Relaxed structures from a DFT study of F on O's site next to a vacancy of Ga in Ga2O3 (C2/m)

They can include metastable forms and reference structures, such as a clean host or a free molecule. Learned potentials proposed many of the starting structures, and made any amorphous part.

A periodic cell (FGa67O101, net moment 2 μB), relaxed in HSE06:
169
Lattice="-3.3664 -4.563 -11.2802 -1.3865 -12.168 5.6401 -10.8923 6.084 -5.6401" pbc="T T T"
Ga -13.579 1.512 -15.242
O -13.099 -4.571 -13.489
O -13.104 -1.522 -13.482
O -13.11 1.517 -13.477
Ga -10.197 -3.023 -12.955
Ga -10.202 0.037 -12.933
O -9.224 -1.497 -12.656
O -9.224 -4.55 -12.643
Ga -13.442 -6.087 -12.352
Ga -13.44 -3.043 -12.336
Ga -13.431 0.001 -12.309
O -11.542 -6.095 -11.651
O -11.548 -3.035 -11.66
O -5.418 -4.566 -11.625
O -11.548 0.008 -11.638
O -13.593 -7.601 -10.898
O -7.465 -6.089 -10.929
O -13.582 -4.576 -10.913
O -7.467 -3.04 -10.916
O -13.6 -1.526 -10.904
Ga -11.692 -7.634 -10.302
Ga -11.691 -4.518 -10.296
Ga -11.713 -10.641 -10.209
Ga -5.579 -6.091 -10.227
Ga -5.58 -3.04 -10.221
Ga -11.719 -1.517 -10.207
Ga -11.7 1.532 -10.235
O -9.824 -7.6 -9.878
O -3.651 -6.099 -9.935
O -9.81 -4.56 -9.914
O -9.802 -1.507 -9.924
O -9.778 1.57 -9.911
Ga -8.811 -9.121 -9.626
Ga -8.82 -6.08 -9.646
Ga -8.82 -3.028 -9.632
Ga -8.823 0.026 -9.626
F -12.037 -6.085 -9.165
O -12.045 -12.161 -9.074
O -12.015 -9.075 -9.064
O -5.877 -7.621 -9.079
O -5.888 -4.568 -9.071
O -12.021 -3.075 -9.072
O -5.894 -1.514 -9.073
O -12.029 0.008 -9.07
O -12.024 3.054 -9.07
O -8.258 -6.111 -7.925
O -8.321 -3.036 -7.873
O -8.37 -0.014 -7.851
O -8.375 -12.148 -7.841
O -8.373 -9.11 -7.848
Ga -5.456 -13.689 -7.289
Ga -5.451 -10.656 -7.304
Ga -11.64 -9.046 -7.272
Ga -5.425 -7.609 -7.301
Ga -5.436 -4.566 -7.294
Ga -11.579 -3.172 -7.281
Ga -5.436 -1.504 -7.294
Ga -11.575 -0.047 -7.293
Ga -11.577 3.025 -7.295
O -10.579 4.564 -7.054
O -4.461 -12.174 -7
O -10.63 -10.588 -7.018
O -4.452 -9.139 -7.009
O -4.445 -6.087 -7.015
O -10.527 -4.627 -6.952
O -4.461 -3.038 -7.015
O -10.615 -1.586 -7.024
O -10.603 1.498 -7.005
Ga -8.616 -4.58 -6.762
Ga -8.695 -13.676 -6.685
Ga -8.709 -10.63 -6.675
O -10.604 -7.589 -6.737
Ga -8.591 -7.583 -6.7
Ga -2.564 -3.044 -6.679
Ga -8.707 -1.545 -6.682
Ga -8.687 1.504 -6.71
O -6.803 -13.69 -6.001
O -6.792 -10.658 -6.01
O -12.984 -9.14 -6.003
O -6.758 -7.621 -6
O -6.78 -4.554 -6.01
O -6.795 -1.509 -6.012
O -6.8 1.532 -6.022
O -12.905 -6.077 -5.838
Ga -10.892 -5.94 -5.636
O -8.876 -6.081 -5.436
O -8.857 -12.162 -5.276
O -8.803 -9.146 -5.27
O -2.722 -4.573 -5.259
O -8.835 -3.035 -5.269
O -2.749 -1.531 -5.277
O -8.855 -0.006 -5.284
O -8.851 3.041 -5.272
Ga -6.957 -12.165 -4.595
Ga -6.94 -9.137 -4.589
Ga -13.195 -7.584 -4.574
Ga -7.061 -6.081 -4.582
Ga -6.976 -3.041 -4.603
Ga -6.973 -0.002 -4.609
Ga -6.956 3.041 -4.592
O -11.18 -7.59 -4.526
O -5.042 -15.209 -4.272
O -5.033 -12.167 -4.273
O -5.033 -9.133 -4.269
O -5.089 -6.084 -4.272
O -11.253 -4.641 -4.297
O -5.066 -3.045 -4.264
O -11.168 -1.59 -4.255
O -5.065 0.01 -4.269
O -11.17 1.489 -4.267
Ga -4.062 -13.689 -3.96
Ga -4.042 -10.648 -3.977
Ga -10.15 -9.061 -4.005
Ga -4.081 -7.589 -3.987
Ga -4.087 -4.575 -3.984
Ga -10.201 -3.175 -3.997
Ga -4.09 -1.517 -3.983
Ga -10.199 -0.056 -3.987
Ga -10.203 3.019 -3.973
O -7.279 -10.654 -3.426
O -7.302 -7.614 -3.435
O -7.313 -4.56 -3.434
O -7.294 -1.515 -3.437
O -7.3 1.526 -3.445
O -3.573 -13.691 -2.198
O -3.573 -10.645 -2.207
O -9.775 -9.108 -2.217
O -3.606 -7.597 -2.215
O -3.614 -4.563 -2.207
O -9.764 -3.067 -2.204
O -3.628 -1.522 -2.209
O -3.623 1.532 -2.204
O -9.694 -6.088 -2.148
Ga -6.806 -10.66 -1.652
Ga -6.826 -7.611 -1.667
Ga -6.824 -4.566 -1.675
Ga -6.826 -1.515 -1.674
O -5.806 -12.169 -1.367
O -5.838 -9.125 -1.371
O -5.85 -6.086 -1.365
O -11.992 -4.572 -1.367
O -5.859 -3.043 -1.347
Ga -3.835 -12.159 -1.054
Ga -3.931 -3.043 -1.051
Ga -3.935 0.004 -1.051
Ga -3.917 -9.122 -1.05
Ga -10.091 -7.646 -0.99
Ga -3.928 -6.088 -1.046
Ga -10.109 -4.531 -1.003
O -2.055 -9.12 -0.369
O -8.193 -7.584 -0.383
O -2.035 -6.087 -0.364
O -8.189 -4.584 -0.382
O -2.036 -3.043 -0.371
O -4.117 -10.634 0.368
O -4.093 -7.596 0.364
O -10.238 -6.073 0.401
O -4.094 -4.557 0.369
Ga -2.182 -7.63 1.033
Ga -2.193 -4.58 1.043
Ga -2.278 -10.664 1.122
O -6.437 -9.112 1.364
O -6.433 -6.077 1.365
Ga -5.46 -10.642 1.656
Ga -5.435 -7.597 1.657
O -2.579 -9.12 2.229
O -2.527 -6.101 2.199
O -2.644 -12.194 2.285
Ga -2.095 -12.176 4.01

A periodic cell (FGa67O101, charge -1, net moment 1 μB), relaxed in HSE06:
169
Lattice="-3.3664 -4.563 -11.2802 -1.3865 -12.168 5.6401 -10.8923 6.084 -5.6401" pbc="T T T"
Ga -13.579 1.513 -15.242
O -13.102 -4.572 -13.491
O -13.107 -1.525 -13.479
O -13.111 1.514 -13.477
Ga -10.194 -3.011 -12.954
Ga -10.203 0.066 -12.93
O -9.231 -1.48 -12.653
O -9.225 -4.543 -12.64
Ga -13.443 -6.092 -12.359
Ga -13.448 -3.044 -12.333
Ga -13.435 0.002 -12.309
O -11.543 -6.093 -11.659
O -11.549 -3.033 -11.661
O -5.419 -4.561 -11.624
O -11.55 0.008 -11.638
O -13.592 -7.597 -10.906
O -7.465 -6.085 -10.929
O -13.587 -4.57 -10.916
O -7.47 -3.034 -10.91
O -13.603 -1.529 -10.901
Ga -11.685 -7.637 -10.294
Ga -11.692 -4.515 -10.299
Ga -11.72 -10.634 -10.2
Ga -5.58 -6.089 -10.226
Ga -5.576 -3.037 -10.225
Ga -11.718 -1.515 -10.203
Ga -11.695 1.543 -10.24
O -9.806 -7.598 -9.915
O -3.654 -6.101 -9.919
O -9.81 -4.556 -9.914
O -9.8 -1.495 -9.921
O -9.788 1.589 -9.902
Ga -8.809 -9.123 -9.626
Ga -8.818 -6.075 -9.635
Ga -8.823 -3.02 -9.625
Ga -8.828 0.051 -9.624
F -12.049 -6.078 -9.182
O -12.046 -12.158 -9.071
O -12.014 -9.074 -9.067
O -5.872 -7.624 -9.083
O -5.874 -4.56 -9.072
O -12.012 -3.077 -9.067
O -5.885 -1.514 -9.07
O -12.031 0.007 -9.071
O -12.075 3.034 -9.053
O -8.32 -9.129 -7.865
O -8.194 -6.084 -7.939
O -8.325 -3.036 -7.868
O -8.37 -0.014 -7.85
O -8.375 -12.145 -7.836
Ga -5.457 -13.691 -7.295
Ga -5.461 -10.655 -7.304
Ga -11.571 -8.961 -7.267
Ga -5.445 -7.609 -7.299
Ga -5.433 -4.563 -7.292
Ga -11.562 -3.199 -7.271
Ga -5.42 -1.508 -7.291
Ga -11.573 -0.056 -7.297
Ga -11.582 3.016 -7.294
O -4.465 -12.173 -7.002
O -10.622 -10.568 -7.026
O -4.46 -9.139 -7.012
O -4.452 -6.091 -7.013
O -4.443 -3.04 -7.016
O -10.612 -1.593 -7.024
O -10.604 1.491 -6.999
O -10.602 4.556 -7.007
O -10.527 -7.516 -6.925
O -10.526 -4.648 -6.924
Ga -8.63 -4.589 -6.752
Ga -8.702 -13.667 -6.679
Ga -8.717 -10.615 -6.668
Ga -8.632 -7.576 -6.749
Ga -2.531 -3.038 -6.674
Ga -8.704 -1.547 -6.68
Ga -8.683 1.508 -6.718
O -6.803 -13.689 -6.002
O -6.798 -10.66 -6.005
O -12.95 -9.134 -6.01
O -6.776 -7.631 -6.006
O -6.775 -4.54 -6.009
O -6.785 -1.505 -6.015
O -6.794 1.528 -6.02
O -12.918 -6.083 -5.84
Ga -10.887 -6.084 -5.634
O -8.856 -6.084 -5.433
O -8.859 -12.162 -5.271
O -8.833 -9.143 -5.259
O -2.718 -4.577 -5.264
O -8.828 -3.026 -5.266
O -2.727 -1.54 -5.273
O -8.849 -0.007 -5.284
O -8.85 3.037 -5.265
Ga -6.957 -12.162 -4.594
Ga -6.971 -9.131 -4.592
Ga -7.073 -6.087 -4.592
Ga -6.969 -3.042 -4.606
Ga -6.961 0 -4.612
Ga -6.954 3.047 -4.591
Ga -13.148 -7.579 -4.524
O -5.037 -15.206 -4.277
O -5.031 -12.167 -4.278
O -5.046 -9.133 -4.273
O -11.248 -7.51 -4.323
O -5.091 -6.082 -4.277
O -11.247 -4.66 -4.322
O -5.056 -3.04 -4.265
O -11.165 -1.597 -4.259
O -5.051 0.01 -4.266
O -11.169 1.483 -4.267
Ga -4.056 -13.688 -3.965
Ga -4.05 -10.644 -3.979
Ga -10.22 -8.977 -4.01
Ga -4.093 -7.591 -3.989
Ga -4.083 -4.574 -3.988
Ga -10.21 -3.199 -4.013
Ga -4.067 -1.517 -3.986
Ga -10.196 -0.063 -3.991
Ga -10.205 3.017 -3.971
O -7.272 -10.657 -3.422
O -7.298 -7.612 -3.431
O -7.307 -4.558 -3.438
O -7.284 -1.511 -3.439
O -7.292 1.528 -3.444
O -3.569 -13.689 -2.205
O -3.576 -10.646 -2.211
O -9.778 -9.114 -2.215
O -3.615 -7.598 -2.217
O -3.622 -4.568 -2.208
O -9.771 -3.07 -2.215
O -3.634 -1.52 -2.203
O -3.637 1.541 -2.196
O -9.664 -6.093 -2.13
Ga -6.798 -10.663 -1.65
Ga -6.832 -7.613 -1.662
Ga -6.827 -4.567 -1.679
Ga -6.821 -1.511 -1.675
O -5.795 -12.17 -1.364
O -5.839 -9.124 -1.367
O -5.854 -6.087 -1.364
O -11.993 -4.574 -1.369
O -5.858 -3.042 -1.36
Ga -3.933 -3.044 -1.05
Ga -3.815 -12.166 -1.045
Ga -3.915 -9.126 -1.048
Ga -10.1 -7.656 -1.003
Ga -3.932 -6.091 -1.046
Ga -10.111 -4.532 -1.01
Ga -3.935 0.007 -1.048
O -2.054 -9.114 -0.377
O -8.196 -7.59 -0.376
O -2.035 -6.091 -0.369
O -8.191 -4.582 -0.387
O -2.041 -3.049 -0.367
O -4.112 -10.624 0.365
O -4.095 -7.593 0.365
O -10.24 -6.072 0.4
O -4.093 -4.562 0.364
Ga -2.178 -7.636 1.028
Ga -2.193 -4.583 1.04
Ga -2.255 -10.677 1.114
O -6.434 -9.112 1.368
O -6.435 -6.077 1.361
Ga -5.446 -10.64 1.658
Ga -5.435 -7.594 1.662
O -2.575 -9.123 2.223
O -2.52 -6.106 2.195
O -2.706 -12.17 2.299
Ga -2.096 -12.18 4

A periodic cell (FGa67O101, charge -2), relaxed in HSE06:
169
Lattice="-3.3664 -4.563 -11.2802 -1.3865 -12.168 5.6401 -10.8923 6.084 -5.6401" pbc="T T T"
Ga -13.554 1.531 -15.251
O -13.137 -4.58 -13.51
O -13.139 -1.491 -13.496
O -13.138 1.546 -13.47
Ga -10.206 -0.115 -12.941
O -9.113 -1.536 -12.708
Ga -13.326 -3.041 -12.358
Ga -13.437 -6.08 -12.322
Ga -13.449 0.011 -12.307
O -11.547 -6.098 -11.655
O -11.553 0.01 -11.656
O -5.385 -4.571 -11.615
O -11.647 -3.04 -11.512
O -13.601 -7.624 -10.91
O -7.441 -6.103 -10.894
O -13.64 -4.632 -10.933
O -7.411 -3.027 -10.811
Ga -11.72 -4.515 -10.267
Ga -11.723 -1.577 -10.263
Ga -11.689 -10.678 -10.235
Ga -11.693 -7.606 -10.244
Ga -5.562 -6.082 -10.217
Ga -5.574 -3.027 -10.158
Ga -11.704 1.502 -10.248
O -9.776 -7.655 -9.907
O -3.655 -6.069 -9.916
O -9.791 -4.596 -9.913
O -9.792 -1.514 -9.918
O -9.777 1.522 -9.93
Ga -8.819 -9.207 -9.627
Ga -8.814 -6.115 -9.621
Ga -8.842 -3.055 -9.645
Ga -8.808 -0.007 -9.632
O -12.091 -12.178 -9.073
O -12.017 -9.148 -9.084
O -5.887 -7.607 -9.071
O -12.006 -6.091 -9.092
O -12.022 -0.013 -9.09
O -12.015 3.022 -9.078
O -5.889 -4.564 -9.043
O -12.056 -3.045 -9.006
O -5.865 -1.456 -9.043
O -8.286 -12.183 -7.855
O -8.38 -3.052 -7.852
O -8.334 -0.007 -7.863
O -8.357 -9.148 -7.849
O -8.357 -6.096 -7.84
Ga -5.408 -10.629 -7.305
Ga -11.586 -9.176 -7.301
Ga -5.405 -7.593 -7.3
Ga -11.579 -6.102 -7.313
Ga -5.445 -4.507 -7.269
Ga -11.571 -3.056 -7.264
Ga -5.436 -1.368 -7.258
Ga -11.577 -0.002 -7.313
Ga -11.571 3.019 -7.3
O -4.471 -12.178 -7.008
O -10.607 -10.707 -7.02
O -4.422 -9.113 -6.996
O -10.6 -7.638 -7.012
O -4.474 -6.045 -7.002
O -10.59 -4.587 -6.982
O -4.487 -2.964 -7.007
O -10.593 -1.521 -6.993
O -10.566 1.51 -7.027
O -10.602 4.557 -7.021
Ga -8.691 -10.676 -6.719
Ga -8.69 -7.615 -6.699
Ga -8.682 -4.56 -6.682
Ga -2.575 -3.013 -6.661
Ga -8.687 -1.527 -6.703
Ga -8.595 1.519 -6.727
Ga -8.64 -13.685 -6.644
O -6.765 -13.689 -5.986
O -6.769 -10.633 -6.008
O -12.934 -9.135 -6.01
O -6.786 -7.594 -6.025
O -12.915 -6.105 -6.01
O -6.803 -4.541 -5.989
O -6.822 -1.504 -6.005
O -6.772 1.525 -5.918
O -8.809 -12.141 -5.258
O -8.831 -9.127 -5.279
O -2.755 -7.521 -5.269
O -8.845 -6.09 -5.257
O -2.725 -4.529 -5.267
O -8.86 -3.045 -5.263
O -2.699 -1.52 -5.253
O -8.894 0.001 -5.296
O -8.893 3.048 -5.3
Ga -6.928 -9.071 -4.668
Ga -6.921 -12.188 -4.641
Ga -13.108 -7.614 -4.597
Ga -6.971 -6.059 -4.559
Ga -6.956 -3.002 -4.577
Ga -7.073 0.021 -4.581
Ga -7.066 3.027 -4.587
O -5.042 -15.2 -4.261
O -5.055 -9.1 -4.255
O -11.185 -7.605 -4.279
O -5.064 -6.024 -4.264
O -11.234 -4.558 -4.268
O -5.039 -2.936 -4.254
O -11.206 -1.53 -4.27
O -5.12 0.151 -4.253
O -11.195 1.527 -4.285
O -5.056 -12.155 -4.247
Ga -4.053 -13.677 -3.981
Ga -4.061 -10.627 -4
Ga -10.192 -9.12 -3.996
Ga -4.074 -7.553 -3.986
Ga -10.232 -6.064 -3.992
Ga -4.077 -4.482 -3.981
Ga -10.222 -3.053 -3.981
Ga -4.06 -1.35 -3.976
Ga -10.229 -0.004 -3.995
Ga -10.215 3.046 -3.985
F -7.282 -10.621 -3.527
O -7.261 -7.626 -3.43
O -7.288 -4.535 -3.422
O -7.337 -1.503 -3.424
O -7.276 1.527 -3.394
Ga -5.586 1.514 -2.602
O -3.48 -10.639 -2.286
O -3.579 -13.687 -2.214
O -9.728 -9.117 -2.225
O -3.606 -7.581 -2.215
O -9.754 -6.077 -2.218
O -3.633 -4.556 -2.204
O -9.767 -3.051 -2.203
O -3.541 -1.515 -2.217
O -3.727 1.515 -2.123
Ga -6.831 -1.42 -1.655
Ga -6.816 -7.719 -1.64
Ga -6.816 -4.556 -1.647
O -5.876 -6.117 -1.375
O -11.996 -4.573 -1.363
O -5.86 -3.003 -1.373
O -5.745 0.009 -1.424
O -5.783 -12.096 -1.248
O -5.788 -9.169 -1.25
Ga -3.874 -12.135 -1.1
Ga -3.877 -9.14 -1.107
Ga -10.073 -7.6 -1.063
Ga -3.944 -3.023 -1.073
Ga -3.964 -6.091 -1.034
Ga -10.073 -4.566 -1.039
Ga -3.882 -0.017 -0.998
O -8.201 -7.612 -0.376
O -2.044 -6.075 -0.382
O -8.174 -4.573 -0.362
O -2.04 -3.053 -0.372
O -2.033 -9.108 -0.349
Ga -6.162 -10.636 -0.065
O -4.124 -10.642 0.209
O -4.087 -7.594 0.386
O -10.237 -6.082 0.364
O -4.106 -4.576 0.362
Ga -2.226 -7.606 1.045
Ga -2.213 -4.562 1.025
Ga -2.331 -10.647 1.054
O -6.503 -9.273 1.387
O -6.412 -6.189 1.385
Ga -5.439 -7.777 1.664
O -2.545 -12.176 2.206
O -2.564 -9.127 2.21
O -2.515 -6.069 2.205
Ga -2.091 -12.177 3.98
Ga -2.079 -9.134 3.969

A periodic cell (FGa67O101, net moment 2 μB), relaxed in DD-r2SCAN (26.5% exact exchange):
169
Lattice="-3.3153 -4.5262 -11.2031 -1.3831 -12.0698 5.6015 -10.7797 6.0349 -5.6015" pbc="T T T"
Ga -13.419 1.5 -15.14
O -12.942 -4.533 -13.395
O -12.948 -1.508 -13.389
O -12.954 1.506 -13.387
Ga -10.083 -2.996 -12.865
Ga -10.088 0.039 -12.846
O -9.113 -4.512 -12.557
O -9.113 -1.483 -12.572
Ga -13.291 -6.035 -12.264
Ga -13.289 -3.017 -12.249
Ga -13.281 0.003 -12.225
O -11.409 -6.045 -11.563
O -11.416 -3.009 -11.574
O -11.415 0.01 -11.554
O -5.344 -4.528 -11.544
O -7.378 -6.039 -10.854
O -13.448 -7.537 -10.826
O -13.437 -4.54 -10.839
O -7.38 -3.014 -10.844
O -13.455 -1.512 -10.832
Ga -11.566 -7.57 -10.227
Ga -5.509 -6.041 -10.157
Ga -11.564 -4.483 -10.219
Ga -5.511 -3.015 -10.152
Ga -11.573 1.521 -10.164
Ga -11.585 -10.555 -10.143
Ga -11.591 -1.504 -10.138
O -3.6 -6.051 -9.864
O -9.693 -1.493 -9.852
O -9.716 -7.538 -9.804
O -9.701 -4.522 -9.84
O -9.67 1.561 -9.84
Ga -8.705 -9.047 -9.559
Ga -8.714 -6.03 -9.575
Ga -8.714 -3.002 -9.564
Ga -8.718 0.028 -9.558
F -11.914 -6.036 -9.097
O -11.924 -12.061 -9.013
O -11.896 -9.003 -9.003
O -5.813 -7.56 -9.015
O -5.825 -4.53 -9.008
O -11.901 -3.048 -9.009
O -5.83 -1.501 -9.009
O -11.907 0.01 -9.007
O -11.9 3.032 -9.007
O -8.161 -6.061 -7.863
O -8.275 -12.049 -7.787
O -8.273 -9.035 -7.793
O -8.221 -3.011 -7.817
O -8.27 -0.013 -7.796
Ga -5.392 -10.568 -7.252
Ga -5.396 -13.577 -7.239
Ga -11.526 -8.972 -7.225
Ga -5.366 -7.546 -7.25
Ga -5.378 -4.529 -7.244
Ga -11.462 -3.148 -7.233
Ga -5.376 -1.492 -7.243
Ga -11.457 -0.047 -7.243
Ga -11.459 3.001 -7.245
O -4.404 -12.075 -6.954
O -10.516 -10.5 -6.972
O -4.395 -9.065 -6.962
O -4.389 -6.037 -6.969
O -4.405 -3.014 -6.97
O -10.501 -1.574 -6.978
O -10.489 1.486 -6.958
O -10.465 4.529 -7.009
O -10.416 -4.59 -6.906
O -10.494 -7.525 -6.695
Ga -8.522 -4.54 -6.71
Ga -8.592 1.493 -6.661
Ga -8.6 -13.565 -6.639
Ga -8.613 -10.544 -6.628
Ga -8.497 -7.523 -6.649
Ga -2.528 -3.019 -6.633
Ga -8.611 -1.531 -6.635
O -6.726 -13.579 -5.956
O -6.716 -10.571 -5.965
O -12.849 -9.066 -5.958
O -6.681 -7.559 -5.953
O -6.703 -4.516 -5.963
O -6.717 -1.496 -5.966
O -6.722 1.52 -5.976
O -12.771 -6.026 -5.805
Ga -10.778 -5.891 -5.595
O -8.785 -6.031 -5.391
O -8.764 -0.006 -5.25
O -8.767 -12.062 -5.243
O -8.712 -9.069 -5.237
O -2.69 -4.536 -5.226
O -8.745 -3.011 -5.237
O -2.715 -1.518 -5.245
O -8.76 3.016 -5.239
Ga -6.885 -12.065 -4.563
Ga -6.867 -9.062 -4.556
Ga -6.902 -3.015 -4.57
Ga -6.9 -0.001 -4.576
Ga -6.884 3.018 -4.561
Ga -13.061 -7.523 -4.546
O -11.065 -7.527 -4.497
Ga -6.99 -6.03 -4.546
O -11.139 -4.601 -4.266
O -4.989 -15.086 -4.242
O -4.981 -12.068 -4.242
O -4.98 -9.058 -4.237
O -5.038 -6.034 -4.239
O -5.011 -3.018 -4.231
O -11.055 -1.578 -4.221
O -5.011 0.011 -4.236
O -11.058 1.476 -4.234
Ga -10.042 -8.984 -3.975
Ga -4.031 -7.526 -3.959
Ga -4.037 -4.537 -3.956
Ga -10.091 -3.151 -3.965
Ga -4.037 -1.503 -3.955
Ga -10.09 -0.056 -3.957
Ga -4.013 -13.578 -3.934
Ga -3.994 -10.561 -3.95
Ga -10.094 2.994 -3.944
O -7.212 -10.567 -3.4
O -7.234 -7.552 -3.408
O -7.243 -4.52 -3.406
O -7.226 -1.502 -3.411
O -7.232 1.515 -3.42
O -3.528 -13.581 -2.186
O -3.527 -10.557 -2.194
O -9.671 -9.034 -2.201
O -3.559 -7.534 -2.2
O -3.568 -4.525 -2.192
O -9.656 -3.038 -2.187
O -3.581 -1.508 -2.193
O -3.577 1.521 -2.189
O -9.596 -6.038 -2.148
Ga -6.76 -7.55 -1.653
Ga -6.759 -4.527 -1.66
Ga -6.764 -1.5 -1.66
Ga -6.741 -10.574 -1.64
O -5.744 -12.071 -1.36
O -5.777 -9.051 -1.362
O -5.788 -6.035 -1.356
O -11.873 -4.534 -1.362
O -5.798 -3.015 -1.337
Ga -3.792 -12.06 -1.048
Ga -3.876 -9.048 -1.042
Ga -9.992 -7.583 -0.986
Ga -3.886 -6.038 -1.038
Ga -10.008 -4.493 -0.999
Ga -3.89 -3.017 -1.042
Ga -3.895 0.006 -1.042
O -2.031 -9.047 -0.361
O -8.113 -7.521 -0.377
O -2.012 -6.038 -0.357
O -8.11 -4.547 -0.376
O -2.013 -3.018 -0.364
O -4.08 -10.547 0.362
O -4.056 -7.533 0.358
O -10.145 -6.023 0.388
O -4.057 -4.519 0.364
Ga -2.164 -7.567 1.027
Ga -2.174 -4.542 1.036
Ga -2.259 -10.574 1.111
O -6.38 -9.037 1.357
O -6.376 -6.027 1.359
Ga -5.406 -10.554 1.645
Ga -5.381 -7.534 1.646
O -2.566 -9.044 2.215
O -2.515 -6.05 2.186
O -2.627 -12.094 2.263
Ga -2.087 -12.077 3.978

A periodic cell (FGa67O101, charge -1, net moment 1 μB), relaxed in DD-r2SCAN (26.5% exact exchange):
169
Lattice="-3.3153 -4.5262 -11.2031 -1.3831 -12.0698 5.6015 -10.7797 6.0349 -5.6015" pbc="T T T"
Ga -13.42 1.499 -15.141
O -12.947 -4.535 -13.398
O -12.952 -1.513 -13.388
O -12.957 1.501 -13.388
Ga -10.082 -2.985 -12.864
Ga -10.09 0.068 -12.843
O -9.115 -4.505 -12.554
O -9.121 -1.466 -12.569
Ga -13.293 -6.041 -12.271
Ga -13.297 -3.019 -12.248
Ga -13.286 0.002 -12.226
O -11.411 -6.043 -11.571
O -11.418 -3.008 -11.575
O -11.419 0.008 -11.555
O -5.345 -4.525 -11.545
O -7.378 -6.036 -10.854
O -13.448 -7.534 -10.834
O -13.443 -4.534 -10.843
O -7.383 -3.01 -10.839
O -13.46 -1.517 -10.83
Ga -11.56 -7.574 -10.219
Ga -5.511 -6.041 -10.157
Ga -11.566 -4.481 -10.223
Ga -5.508 -3.013 -10.156
Ga -11.569 1.53 -10.171
Ga -11.593 -10.549 -10.134
Ga -11.592 -1.503 -10.135
O -9.699 -7.537 -9.842
O -3.604 -6.053 -9.85
O -9.702 -4.52 -9.841
O -9.692 -1.482 -9.85
O -9.68 1.578 -9.831
Ga -8.704 -9.049 -9.558
Ga -8.713 -6.026 -9.563
Ga -8.718 -2.996 -9.558
Ga -8.724 0.052 -9.557
F -11.928 -6.03 -9.114
O -11.926 -12.06 -9.01
O -11.897 -9.004 -9.006
O -5.809 -7.563 -9.02
O -5.81 -4.524 -9.011
O -11.893 -3.051 -9.005
O -5.821 -1.502 -9.008
O -11.909 0.007 -9.009
O -11.954 3.009 -8.992
O -8.097 -6.036 -7.877
O -8.275 -12.046 -7.783
O -8.22 -9.056 -7.81
O -8.224 -3.012 -7.813
O -8.271 -0.015 -7.796
Ga -5.403 -10.569 -7.253
Ga -5.399 -13.58 -7.246
Ga -11.457 -8.886 -7.221
Ga -5.387 -7.548 -7.248
Ga -5.377 -4.527 -7.243
Ga -11.447 -3.175 -7.224
Ga -5.36 -1.497 -7.241
Ga -11.456 -0.057 -7.247
Ga -11.465 2.99 -7.246
O -4.409 -12.075 -6.957
O -10.509 -10.48 -6.981
O -4.405 -9.065 -6.966
O -4.397 -6.043 -6.968
O -4.389 -3.017 -6.971
O -10.499 -1.583 -6.978
O -10.49 1.478 -6.954
O -10.488 4.52 -6.964
O -10.417 -7.455 -6.881
O -10.416 -4.612 -6.879
Ga -8.538 -7.517 -6.698
Ga -8.536 -4.551 -6.701
Ga -8.588 1.495 -6.669
Ga -8.608 -13.556 -6.633
Ga -8.622 -10.53 -6.622
Ga -2.496 -3.014 -6.63
Ga -8.609 -1.535 -6.634
O -6.727 -13.578 -5.958
O -6.722 -10.574 -5.96
O -12.816 -9.061 -5.965
O -6.7 -7.569 -5.959
O -6.698 -4.504 -5.962
O -6.708 -1.493 -5.97
O -6.716 1.515 -5.974
O -12.783 -6.035 -5.808
Ga -10.775 -6.035 -5.596
O -8.767 -6.035 -5.388
O -8.759 -0.008 -5.25
O -8.77 -12.063 -5.239
O -8.744 -9.068 -5.227
O -2.686 -4.54 -5.232
O -8.738 -3.003 -5.234
O -2.694 -1.528 -5.242
O -8.76 3.011 -5.233
Ga -6.887 -12.064 -4.562
Ga -6.899 -9.057 -4.56
Ga -7.001 -6.037 -4.556
Ga -6.895 -3.016 -4.573
Ga -6.889 0 -4.579
Ga -6.883 3.022 -4.561
Ga -13.017 -7.521 -4.498
O -11.135 -7.449 -4.292
O -11.134 -4.623 -4.291
O -4.984 -15.085 -4.248
O -4.98 -12.07 -4.247
O -4.994 -9.06 -4.242
O -5.04 -6.032 -4.245
O -5.001 -3.014 -4.233
O -11.053 -1.586 -4.226
O -4.998 0.01 -4.234
O -11.057 1.469 -4.235
Ga -4.002 -10.558 -3.953
Ga -10.111 -8.902 -3.979
Ga -4.044 -7.529 -3.962
Ga -4.034 -4.536 -3.96
Ga -10.1 -3.176 -3.982
Ga -4.015 -1.504 -3.958
Ga -10.088 -0.065 -3.962
Ga -4.008 -13.578 -3.939
Ga -10.097 2.99 -3.944
O -7.206 -10.571 -3.397
O -7.229 -7.552 -3.404
O -7.237 -4.519 -3.411
O -7.217 -1.498 -3.413
O -7.225 1.516 -3.42
O -3.526 -13.581 -2.193
O -3.532 -10.559 -2.198
O -9.672 -9.042 -2.199
O -3.57 -7.537 -2.203
O -3.577 -4.531 -2.193
O -9.664 -3.043 -2.198
O -3.589 -1.508 -2.187
O -3.592 1.529 -2.181
O -9.563 -6.043 -2.127
Ga -6.763 -4.528 -1.665
Ga -6.76 -1.497 -1.661
Ga -6.735 -10.578 -1.638
Ga -6.768 -7.552 -1.649
O -5.734 -12.073 -1.357
O -5.779 -9.051 -1.359
O -5.794 -6.038 -1.355
O -11.875 -4.537 -1.365
O -5.798 -3.016 -1.349
Ga -3.774 -12.069 -1.041
Ga -3.875 -9.053 -1.042
Ga -10.002 -7.594 -0.999
Ga -3.891 -6.042 -1.038
Ga -10.011 -4.494 -1.005
Ga -3.893 -3.019 -1.041
Ga -3.895 0.008 -1.039
O -2.032 -9.042 -0.37
O -8.117 -7.528 -0.371
O -2.013 -6.042 -0.362
O -8.112 -4.546 -0.381
O -2.019 -3.024 -0.361
O -4.076 -10.538 0.357
O -4.058 -7.532 0.359
O -10.148 -6.024 0.386
O -4.057 -4.526 0.359
Ga -2.161 -7.574 1.021
Ga -2.175 -4.546 1.033
Ga -2.237 -10.589 1.101
O -6.377 -9.038 1.361
O -6.379 -6.028 1.355
Ga -5.392 -10.553 1.647
Ga -5.381 -7.533 1.651
O -2.563 -9.049 2.208
O -2.507 -6.057 2.181
O -2.69 -12.071 2.277
Ga -2.087 -12.081 3.968
